Relaxed point defects in Ti2In2N (R-3m)

Each is one defect in a periodic cell, named by the atoms that it adds and removes. Nearby atoms may have rearranged, and its site needn't be the most stable one. Unless it was free, the lattice is the bulk crystal's, which may come from another functional.

One In vacancy (In23N12Ti24), relaxed in r2SCAN:
59
Lattice="3.1414 -3.6274 -9.6388 -9.4243 -5.4411 0 0 10.8822 0" pbc="T T T"
N -0.008 -3.625 -9.611
N 0.002 1.814 -9.632
N -1.572 4.534 -9.614
N 1.567 4.538 -9.612
N 3.138 7.254 -9.631
Ti -6.284 -5.446 -8.583
Ti -3.147 -5.431 -8.564
Ti -4.715 -2.717 -8.618
Ti -1.576 -2.714 -8.61
Ti 1.578 -2.713 -8.57
Ti -6.27 -0.004 -8.566
Ti -3.14 0 -8.627
Ti -0.008 -0.009 -8.571
Ti -4.713 2.727 -8.577
Ti -1.568 2.719 -8.568
Ti 1.566 2.718 -8.568
Ti -0.001 5.435 -8.537
In -4.656 -4.432 -6.25
In -4.651 0.804 -6.251
In -1.628 0.798 -6.252
In -1.635 -4.431 -6.24
In -6.165 -1.811 -6.247
In -0.114 -1.812 -6.247
In 1.566 0.899 -6.233
In -6.277 3.629 -6.233
In -3.14 3.633 -6.23
In 0.001 3.622 -6.223
In 1.579 6.348 -6.221
In -7.856 -4.533 -3.421
In -4.702 -4.501 -3.432
In -6.254 -1.82 -3.428
In -0.032 -1.819 -3.428
In -7.857 0.904 -3.415
In -4.688 0.882 -3.434
In -1.588 0.882 -3.433
In -6.282 3.634 -3.425
In -3.14 3.631 -3.418
In -0.003 3.626 -3.419
In -1.585 6.374 -3.426
In -3.139 -1.814 -3.346
Ti -6.279 -3.629 -1.069
Ti -7.843 -0.92 -1.076
Ti -4.694 -0.928 -1.056
Ti -6.277 1.805 -1.062
Ti -3.131 1.814 -1.077
Ti -0.007 1.804 -1.075
Ti -7.874 4.54 -1.079
Ti -1.571 4.546 -1.069
Ti -4.697 4.551 -1.08
Ti -3.141 7.277 -1.053
Ti -0.016 7.263 -1.072
Ti -1.594 -0.915 -1.048
N -7.853 -2.725 -0.005
N -9.415 0.004 -0.002
N -6.284 -0.016 -0.012
N -7.867 2.727 -0.025
N -4.696 2.733 -0.027
N -1.572 2.726 -0.006
N -6.285 5.434 -0.005
